Relaxed structures: Fm-3m TaN(100) on Ia-3 In2O3(100)

10 cells of TaN(100) on 1 of In2O3(100), with [021] along [001]; the film is strained by +3.4% and +3.4% in the plane and −1.2% along its normal. The learned potential PET-MAD placed the film on the substrate, for up to three pairs of terminations. DFT then relaxed up to 6 Å on each side of the interface, with the rest of the substrate held and the rest of the film rigid, and the same atoms of each slab alone.

The interface (64 In, 60 N, 96 O and 60 Ta atoms), relaxed in r2SCAN+rVV10:
280
Lattice="10.1503 0 0 0 10.1503 0 0 0 48" pbc="T T F"
O 9.063 6.175 6.738
In 9.81 7.582 7.947
In 8.007 5.124 8.156
In 4.911 7.549 8.265
O 1.586 8.314 8.39
In 2.464 0.05 8.479
O 6.762 7.004 8.499
O 3.758 1.6 8.843
O 6.848 0.972 9.037
O 9.254 3.575 8.953
O 3.711 6.112 9.044
O 8.887 9.05 9.035
O 6.502 4.15 9.227
O 4.014 9.008 9.345
O 1.096 1.173 9.488
O 9.12 6.37 9.617
In 7.719 2.528 10.064
In 5.231 0.528 10.179
In 2.558 7.486 10.292
In 7.685 7.775 10.341
In 2.567 2.405 10.409
In 5.186 5.231 10.377
In 10.044 4.728 10.489
In 10.078 9.917 10.463
O 3.969 3.799 11.281
O 1.167 6.225 11.3
O 6.163 8.992 11.26
O 9.011 1.278 11.352
O 1.588 8.976 11.544
O 6.661 6.248 11.597
O 3.58 1.018 11.66
O 6.303 1.668 11.72
O 1.238 3.496 11.652
O 8.538 3.937 11.723
O 3.912 6.586 11.745
O 8.939 8.676 11.877
In 7.537 0.091 12.523
In 2.576 5.068 12.531
In 5.429 7.638 12.829
In 4.767 2.494 12.88
In 9.784 2.545 12.878
In 0.34 7.61 12.861
In 7.593 5.089 13.196
In 2.547 10.12 13.185
O 8.582 1.111 14.049
O 1.201 1.568 13.959
O 6.276 3.507 13.959
O 3.507 3.964 14.049
O 1.568 6.186 14.049
O 8.949 6.643 13.959
O 3.874 8.582 13.959
O 6.643 9.04 14.049
O 3.964 1.201 14.416
O 9.04 3.874 14.416
O 6.186 6.276 14.416
O 1.111 8.949 14.416
In 0 0.34 15.385
In 2.538 2.538 15.385
In 7.613 2.538 15.385
In 5.075 4.735 15.385
In 0 5.415 15.385
In 2.538 7.613 15.385
In 7.613 7.613 15.385
In 5.075 9.81 15.385
O 6.186 1.201 16.355
O 1.111 3.874 16.355
O 3.964 6.276 16.355
O 9.04 8.949 16.355
O 1.568 1.111 16.722
O 6.643 3.964 16.722
O 8.582 6.186 16.722
O 3.507 9.04 16.722
O 8.949 1.568 16.812
O 3.874 3.507 16.812
O 1.201 6.643 16.812
O 6.276 8.582 16.812
In 7.613 0 17.583
In 2.538 5.075 17.583
In 0.34 2.538 17.923
In 5.415 2.538 17.923
In 4.735 7.613 17.923
In 9.81 7.613 17.923
In 2.538 0 18.263
In 7.613 5.075 18.263
O 3.874 1.568 19.034
O 8.949 3.507 19.034
O 6.276 6.643 19.034
O 1.201 8.582 19.034
O 6.643 1.111 19.124
O 1.568 3.964 19.124
O 3.507 6.186 19.124
O 8.582 9.04 19.124
O 1.111 1.201 19.491
O 6.186 3.874 19.491
O 9.04 6.276 19.491
O 3.964 8.949 19.491
In 5.075 0.34 20.461
In 2.538 2.538 20.461
In 7.613 2.538 20.461
In 0 4.735 20.461
In 5.075 5.415 20.461
In 2.538 7.613 20.461
In 7.613 7.613 20.461
In 0 9.81 20.461
O 9.04 1.201 21.43
O 3.964 3.874 21.43
O 1.111 6.276 21.43
O 6.186 8.949 21.43
O 3.507 1.111 21.797
O 8.582 3.964 21.797
O 6.643 6.186 21.797
O 1.568 9.04 21.797
O 6.276 1.568 21.887
O 1.201 3.507 21.887
O 3.874 6.643 21.887
O 8.949 8.582 21.887
In 2.547 5.067 22.636
In 7.607 0.022 22.654
In 4.71 2.53 22.982
In 9.844 2.496 22.955
In 0.354 7.635 23.007
In 5.395 7.644 22.974
In 7.605 5.111 23.302
In 2.567 10.115 23.328
O 1.198 1.436 23.993
O 6.252 3.589 23.964
O 8.583 1.156 24.248
O 3.455 3.917 24.172
O 1.618 6.257 24.195
O 3.845 8.563 24.158
O 6.621 9.058 24.161
O 8.927 6.68 24.304
O 9.105 3.906 24.457
O 3.984 1.158 24.586
O 6.131 6.346 24.59
O 1.127 8.848 24.718
In 7.587 2.71 25.386
In 0.099 5.388 25.377
In 10.023 0.163 25.535
In 2.442 2.42 25.492
In 4.968 4.779 25.485
In 2.66 7.612 25.623
In 7.474 7.647 25.586
In 5.137 9.843 25.594
O 1.287 4.066 26.352
O 6.475 1.29 26.472
O 8.601 9.091 26.523
O 6.651 4.173 26.616
O 3.683 6.126 26.631
O 1.027 1.35 26.738
O 3.917 3.257 26.842
In 9.941 2.874 27.571
In 5.725 2.731 27.851
In 2.731 4.678 27.852
In 7.113 9.822 27.891
O 2.87 8.853 27.981
O 7.35 7.165 28.19
O 8.928 0.927 28.489
O 1.052 5.566 28.73
O 1.606 3.011 28.965
Ta 3.009 9.068 29.729
Ta 7.415 6.966 29.966
N 3.57 4.486 30.106
Ta 0.597 4.539 30.225
N 3.875 0.909 30.296
Ta 8.928 0.928 30.314
N 6.179 5.324 30.294
Ta 2.038 1.74 30.364
N 9.081 5.948 30.421
N 5.023 8.235 30.378
N 1.062 10.035 30.351
Ta 5.724 0.046 30.514
N 7.077 1.825 30.55
Ta 5.253 3.423 30.482
Ta 7.945 3.936 30.521
N 2.217 7.243 30.483
N 8.388 8.863 30.457
N 9.821 2.712 30.569
Ta 4.061 6.392 30.57
Ta 0.262 8.132 30.578
Ta 2.788 3.791 32.187
N 0.896 4.994 32.398
N 7.107 7.128 32.448
N 1.955 1.687 32.492
N 4.871 3.005 32.524
Ta 6.246 5.089 32.513
N 4.168 6.109 32.544
N 6.524 9.886 32.472
Ta 3.962 0.879 32.597
N 9.153 0.857 32.551
Ta 6.712 1.838 32.608
N 8.133 3.652 32.578
Ta 8.877 5.803 32.578
Ta 2.063 6.989 32.607
N 0.046 7.611 32.568
Ta 5.041 8.306 32.592
Ta 8.369 8.918 32.592
N 2.996 9.039 32.579
Ta 0.926 9.814 32.552
Ta 0.087 2.836 32.686
N 3.068 3.836 34.514
Ta 5.878 10.086 34.603
Ta 9.311 0.9 34.735
N 3.893 1.14 34.696
N 7.152 1.798 34.693
Ta 1.843 1.984 34.697
Ta 5.191 3.054 34.712
N 9.934 3.096 34.75
Ta 7.824 3.939 34.672
Ta 1.156 5.021 34.687
N 5.949 5.191 34.669
Ta 3.797 5.887 34.672
N 9.161 5.859 34.695
Ta 7.26 7.096 34.709
N 1.907 7.175 34.733
N 5.106 7.905 34.697
Ta 9.98 8.061 34.669
N 7.942 9.234 34.734
N 1.132 9.935 34.679
Ta 3.214 9.153 34.774
Ta 3.845 0.879 36.812
Ta 6.89 1.894 36.812
Ta 9.935 2.91 36.812
Ta 2.83 3.925 36.812
Ta 5.875 4.94 36.812
Ta 8.92 5.955 36.812
Ta 1.815 6.97 36.812
Ta 4.86 7.985 36.812
Ta 7.905 9 36.812
Ta 0.8 10.015 36.812
N 8.895 0.874 36.861
N 1.79 1.889 36.861
N 4.835 2.904 36.861
N 7.88 3.919 36.861
N 0.775 4.934 36.861
N 3.82 5.949 36.861
N 6.865 6.964 36.861
N 9.91 7.979 36.861
N 2.805 8.994 36.861
N 5.85 10.009 36.861
N 4.137 0.978 38.946
N 7.182 1.993 38.946
N 0.077 3.008 38.946
N 3.122 4.023 38.946
N 6.167 5.038 38.946
N 9.213 6.053 38.946
N 2.107 7.068 38.946
N 5.152 8.083 38.946
N 8.197 9.098 38.946
N 1.092 10.113 38.946
Ta 9.204 0.969 39.064
Ta 2.099 1.984 39.064
Ta 5.144 2.999 39.064
Ta 8.189 4.014 39.064
Ta 1.084 5.029 39.064
Ta 4.129 6.044 39.064
Ta 7.174 7.059 39.064
Ta 0.069 8.074 39.064
Ta 3.114 9.089 39.064
Ta 6.159 10.104 39.064
Ta 3.907 0.894 41.006
Ta 6.952 1.909 41.006
Ta 9.997 2.924 41.006
Ta 2.892 3.939 41.006
Ta 5.937 4.954 41.006
Ta 8.982 5.969 41.006
Ta 1.877 6.984 41.006
Ta 4.922 8 41.006
Ta 7.967 9.014 41.006
Ta 0.862 10.029 41.006
N 9.004 0.903 41.309
N 1.898 1.918 41.309
N 4.943 2.933 41.309
N 7.988 3.948 41.309
N 0.883 4.963 41.309
N 3.928 5.978 41.309
N 6.973 6.993 41.309
N 10.018 8.008 41.309
N 2.913 9.023 41.309
N 5.958 10.038 41.309

The strained slab of Fm-3m TaN(100) alone (60 N and 60 Ta atoms), relaxed in r2SCAN+rVV10:
120
Lattice="10.1503 0 0 0 10.1503 0 0 0 25.6" pbc="T T F"
N 6.018 5.102 6.981
N 7.027 2.337 7.066
N 10.035 3.442 7.151
N 2.989 3.998 7.204
N 4.993 8.028 7.257
N 0.686 0.217 7.416
N 8.915 6.409 7.441
N 2.093 7.09 7.391
N 7.891 9.511 7.397
N 3.975 0.925 7.474
Ta 5.061 3.293 7.523
Ta 7.974 4.2 7.525
Ta 4.028 6.005 7.547
Ta 6.755 6.968 7.512
Ta 6.13 0.517 7.572
Ta 9.013 1.474 7.583
Ta 1.674 2.202 7.574
Ta 1.175 5.154 7.56
Ta 9.65 8.54 7.62
Ta 3.223 8.943 7.59
Ta 6.029 5.07 9.447
Ta 6.876 2.244 9.527
Ta 10.112 3.239 9.482
Ta 2.75 4.062 9.516
N 0.293 8.056 9.511
N 5.955 10.112 9.549
Ta 0.595 0.047 9.614
N 8.878 1.257 9.629
N 1.936 1.919 9.581
N 4.753 3.155 9.588
N 8.157 4.27 9.569
N 0.771 5.342 9.58
N 4.048 5.935 9.564
Ta 8.921 6.524 9.586
Ta 2.15 7.163 9.638
N 6.828 7.244 9.556
Ta 4.807 8.135 9.555
Ta 7.95 9.256 9.649
N 2.759 9.359 9.599
Ta 4.008 1.019 9.651
N 5.928 5.305 11.618
Ta 9.886 8.358 11.607
N 0.991 0.092 11.738
Ta 5.696 0.107 11.722
N 6.976 2.123 11.688
Ta 1.706 2.252 11.71
N 9.96 3.396 11.661
N 3.024 4.074 11.685
Ta 3.802 6.174 11.71
N 9.232 6.27 11.718
N 5.034 8.095 11.711
Ta 9.168 1.284 11.797
N 3.791 1.373 11.768
Ta 5.098 3.298 11.811
Ta 8.02 4.408 11.785
Ta 1.1 5.293 11.789
Ta 7.095 7.17 11.753
N 1.829 7.448 11.766
Ta 3.091 9.358 11.789
N 7.829 9.378 11.773
Ta 0.691 0.083 13.852
N 5.741 0.077 13.901
Ta 3.736 1.098 13.852
N 8.786 1.092 13.901
N 1.681 2.107 13.901
Ta 6.782 2.113 13.852
N 4.726 3.122 13.901
Ta 9.827 3.128 13.852
Ta 2.721 4.143 13.852
N 7.771 4.137 13.901
N 0.666 5.152 13.901
Ta 5.766 5.158 13.852
N 3.711 6.167 13.901
Ta 8.812 6.173 13.852
Ta 1.706 7.188 13.852
N 6.756 7.182 13.901
Ta 4.751 8.203 13.852
N 9.801 8.197 13.901
N 2.696 9.212 13.901
Ta 7.797 9.218 13.852
N 0.984 0.181 15.986
N 4.029 1.196 15.986
N 7.074 2.211 15.986
N 10.119 3.226 15.986
N 3.014 4.241 15.986
N 6.059 5.256 15.986
N 9.104 6.271 15.986
N 1.999 7.286 15.986
N 5.044 8.301 15.986
N 8.089 9.316 15.986
Ta 6.05 0.172 16.104
Ta 9.095 1.187 16.104
Ta 1.99 2.202 16.104
Ta 5.035 3.217 16.104
Ta 8.081 4.232 16.104
Ta 0.975 5.247 16.104
Ta 4.02 6.262 16.104
Ta 7.065 7.277 16.104
Ta 10.111 8.292 16.104
Ta 3.005 9.307 16.104
Ta 0.754 0.098 18.046
Ta 3.799 1.113 18.046
Ta 6.844 2.128 18.046
Ta 9.889 3.143 18.046
Ta 2.784 4.158 18.046
Ta 5.829 5.173 18.046
Ta 8.874 6.188 18.046
Ta 1.769 7.203 18.046
Ta 4.814 8.218 18.046
Ta 7.859 9.233 18.046
N 5.85 0.107 18.349
N 8.895 1.122 18.349
N 1.79 2.137 18.349
N 4.835 3.152 18.349
N 7.88 4.167 18.349
N 0.775 5.182 18.349
N 3.82 6.197 18.349
N 6.865 7.212 18.349
N 9.91 8.227 18.349
N 2.805 9.242 18.349

The interface (64 In, 60 N, 96 O and 60 Ta atoms), relaxed in r2SCAN+rVV10:
280
Lattice="10.1503 0 0 0 10.1503 0 0 0 48" pbc="T T F"
O 6.409 3.886 6.587
O 8.836 6.259 6.586
In 5.575 2.577 7.795
In 7.619 5.078 7.819
In 9.663 7.572 7.796
In 2.544 0 8.348
O 3.721 1.761 8.489
O 1.368 8.387 8.487
O 8.963 3.626 8.83
O 6.267 6.527 8.827
O 6.556 1.081 8.854
O 8.681 9.07 8.85
O 1.162 1.143 9.334
O 3.92 9.009 9.34
O 6.185 3.774 9.437
O 9.039 6.376 9.434
In 7.704 2.471 10.099
In 7.526 7.684 10.097
In 5.189 0.315 10.201
In 10.041 9.839 10.201
In 2.545 2.448 10.251
In 9.93 4.764 10.282
In 5.3 5.39 10.279
In 2.536 7.704 10.252
O 3.901 3.886 11.115
O 1.177 6.267 11.116
O 9.044 1.218 11.201
O 6.186 8.935 11.201
O 3.561 1.08 11.506
O 1.169 3.529 11.454
O 3.909 6.622 11.454
O 1.516 9.072 11.506
O 8.54 3.906 11.633
O 6.691 6.246 11.632
O 6.309 1.545 11.658
O 8.921 8.608 11.658
In 7.613 0.001 12.417
In 2.538 5.075 12.363
In 4.769 2.532 12.72
In 9.796 2.534 12.737
In 0.306 7.62 12.721
In 5.43 7.617 12.736
In 2.538 0 13.08
In 7.613 5.076 13.11
O 1.201 1.568 13.838
O 6.276 3.507 13.838
O 8.949 6.643 13.838
O 3.874 8.582 13.838
O 8.582 1.111 13.929
O 3.507 3.964 13.929
O 1.568 6.186 13.929
O 6.643 9.04 13.929
O 3.964 1.201 14.296
O 9.04 3.874 14.296
O 6.186 6.276 14.296
O 1.111 8.949 14.296
In 0 0.34 15.265
In 2.538 2.538 15.265
In 7.613 2.538 15.265
In 5.075 4.735 15.265
In 0 5.415 15.265
In 2.538 7.613 15.265
In 7.613 7.613 15.265
In 5.075 9.81 15.265
O 6.186 1.201 16.235
O 1.111 3.874 16.235
O 3.964 6.276 16.235
O 9.04 8.949 16.235
O 1.568 1.111 16.602
O 6.643 3.964 16.602
O 8.582 6.186 16.602
O 3.507 9.04 16.602
O 8.949 1.568 16.692
O 3.874 3.507 16.692
O 1.201 6.643 16.692
O 6.276 8.582 16.692
In 7.613 0 17.462
In 2.538 5.075 17.462
In 0.34 2.538 17.803
In 5.415 2.538 17.803
In 4.735 7.613 17.803
In 9.81 7.613 17.803
In 2.538 0 18.143
In 7.613 5.075 18.143
O 3.874 1.568 18.913
O 8.949 3.507 18.913
O 6.276 6.643 18.913
O 1.201 8.582 18.913
O 6.643 1.111 19.004
O 1.568 3.964 19.004
O 3.507 6.186 19.004
O 8.582 9.04 19.004
O 1.111 1.201 19.371
O 6.186 3.874 19.371
O 9.04 6.276 19.371
O 3.964 8.949 19.371
In 5.075 0.34 20.34
In 2.538 2.538 20.34
In 7.613 2.538 20.34
In 0 4.735 20.34
In 5.075 5.415 20.34
In 2.538 7.613 20.34
In 7.613 7.613 20.34
In 0 9.81 20.34
O 9.04 1.201 21.31
O 3.964 3.874 21.31
O 1.111 6.276 21.31
O 6.186 8.949 21.31
O 3.507 1.111 21.677
O 8.582 3.964 21.677
O 6.643 6.186 21.677
O 1.568 9.04 21.677
O 6.276 1.568 21.767
O 1.201 3.507 21.767
O 3.874 6.643 21.767
O 8.949 8.582 21.767
In 2.539 5.072 22.51
In 7.611 10.146 22.54
In 4.719 2.497 22.876
In 9.834 2.548 22.89
In 0.342 7.637 22.864
In 5.39 7.601 22.899
In 7.596 5.072 23.244
In 2.563 10.133 23.2
O 1.224 1.51 23.972
O 3.423 3.835 23.984
O 1.626 6.285 23.977
O 3.873 8.619 24.012
O 8.63 1.113 24.073
O 6.592 9.048 24.078
O 6.279 3.362 24.204
O 8.893 6.755 24.154
O 9.037 3.97 24.4
O 6.123 6.137 24.388
O 1.143 8.938 24.436
O 3.972 1.188 24.486
In 0.116 5.544 25.248
In 4.896 4.592 25.284
In 0.033 0.249 25.375
In 2.515 2.395 25.521
In 7.674 2.405 25.491
In 2.534 7.723 25.508
In 7.497 7.72 25.514
In 5.094 9.887 25.456
O 1.108 3.917 26.067
O 3.896 6.199 26.11
O 8.86 9.13 26.333
O 6.489 0.912 26.482
O 3.836 3.496 26.796
O 1.147 6.648 26.75
O 1.141 1.284 26.856
O 3.885 8.875 26.877
In 9.879 2.856 27.344
In 2.443 5.052 27.346
In 5.189 7.287 27.387
In 7.943 0.127 27.837
O 7.906 3.51 28.59
O 0.79 4.255 28.685
O 3.823 5.936 28.735
O 6.657 6.566 28.704
N 3.604 0.638 30.312
Ta 7.678 3.326 30.344
N 0.709 9.502 30.285
N 6.787 1.474 30.547
Ta 0.654 4.8 30.482
Ta 3.882 5.375 30.506
N 8.875 5.586 30.527
Ta 7.131 6.641 30.455
Ta 8.95 0.295 30.611
N 9.761 2.364 30.611
N 2.774 3.642 30.638
N 5.778 4.481 30.602
N 1.763 6.583 30.646
N 4.67 7.865 30.645
N 7.842 8.563 30.617
Ta 1.587 1.302 30.665
Ta 4.768 2.48 30.691
Ta 9.907 7.581 30.701
Ta 2.739 8.797 30.69
Ta 5.504 9.86 30.698
Ta 3.727 0.431 32.641
N 7.908 3.613 32.643
N 0.537 4.453 32.613
N 3.936 5.67 32.632
N 6.691 6.523 32.608
Ta 0.628 9.76 32.614
N 8.624 0.45 32.701
N 1.783 1.66 32.702
Ta 6.648 1.689 32.747
N 4.499 2.529 32.706
N 10.075 7.681 32.725
N 2.636 8.509 32.715
N 5.988 9.655 32.701
Ta 9.765 2.355 32.795
Ta 2.642 3.792 32.789
Ta 5.805 4.381 32.797
Ta 8.836 5.742 32.759
Ta 1.78 6.404 32.811
Ta 4.77 7.83 32.79
Ta 7.889 8.464 32.79
N 3.972 0.622 34.809
Ta 4.8 2.684 34.848
Ta 0.716 4.742 34.824
Ta 3.876 5.391 34.829
Ta 6.856 6.759 34.816
N 0.667 9.53 34.804
Ta 8.866 0.693 34.862
Ta 1.824 1.307 34.927
N 6.685 1.39 34.881
N 10.053 2.669 34.892
Ta 7.905 3.351 34.865
N 2.595 3.451 34.903
N 6.033 4.682 34.908
N 8.714 5.439 34.892
N 1.972 6.688 34.916
N 4.705 7.432 34.896
Ta 9.96 7.461 34.889
N 8.038 8.747 34.914
Ta 2.841 8.802 34.901
Ta 5.855 9.464 34.874
Ta 3.611 0.508 36.987
N 8.661 0.503 37.036
N 1.555 1.518 37.036
Ta 6.656 1.524 36.987
N 4.6 2.533 37.036
Ta 9.701 2.538 36.987
N 7.646 3.548 37.036
Ta 2.596 3.554 36.987
N 0.54 4.563 37.036
Ta 5.641 4.569 36.987
N 3.585 5.578 37.036
Ta 8.686 5.584 36.987
Ta 1.581 6.599 36.987
N 6.631 6.593 37.036
Ta 4.626 7.614 36.987
N 9.675 7.608 37.036
N 2.57 8.623 37.036
Ta 7.671 8.629 36.987
Ta 0.566 9.644 36.987
N 5.615 9.638 37.036
N 3.903 0.607 39.122
N 6.948 1.622 39.122
N 9.993 2.637 39.122
N 2.888 3.652 39.122
N 5.933 4.667 39.122
N 8.978 5.682 39.122
N 1.873 6.697 39.122
N 4.918 7.712 39.122
N 7.963 8.727 39.122
N 0.858 9.742 39.122
Ta 8.97 0.598 39.24
Ta 1.865 1.613 39.24
Ta 4.91 2.628 39.24
Ta 7.955 3.643 39.24
Ta 0.849 4.658 39.24
Ta 3.895 5.673 39.24
Ta 6.94 6.688 39.24
Ta 9.985 7.703 39.24
Ta 2.88 8.718 39.24
Ta 5.925 9.733 39.24
Ta 3.673 0.523 41.181
Ta 6.718 1.538 41.181
Ta 9.763 2.553 41.181
Ta 2.658 3.568 41.181
Ta 5.703 4.583 41.181
Ta 8.748 5.599 41.181
Ta 1.643 6.614 41.181
Ta 4.688 7.629 41.181
Ta 7.733 8.644 41.181
Ta 0.628 9.659 41.181
N 8.769 0.532 41.484
N 1.664 1.547 41.484
N 4.709 2.562 41.484
N 7.754 3.577 41.484
N 0.649 4.592 41.484
N 3.694 5.607 41.484
N 6.739 6.622 41.484
N 9.784 7.638 41.484
N 2.679 8.653 41.484
N 5.724 9.668 41.484
